Relaxed crystal structures

Mg2ZnN2 (I4/mmm), relaxed in r2SCAN:
{"group": "I4/mmm", "cell": {"a": 3.128, "c": 12.132}, "sites": [["Mg", "4e", 0, 0, 0.3277], ["Zn", "2a", 0, 0, 0], ["N", "4e", 0, 0, 0.1504]]}
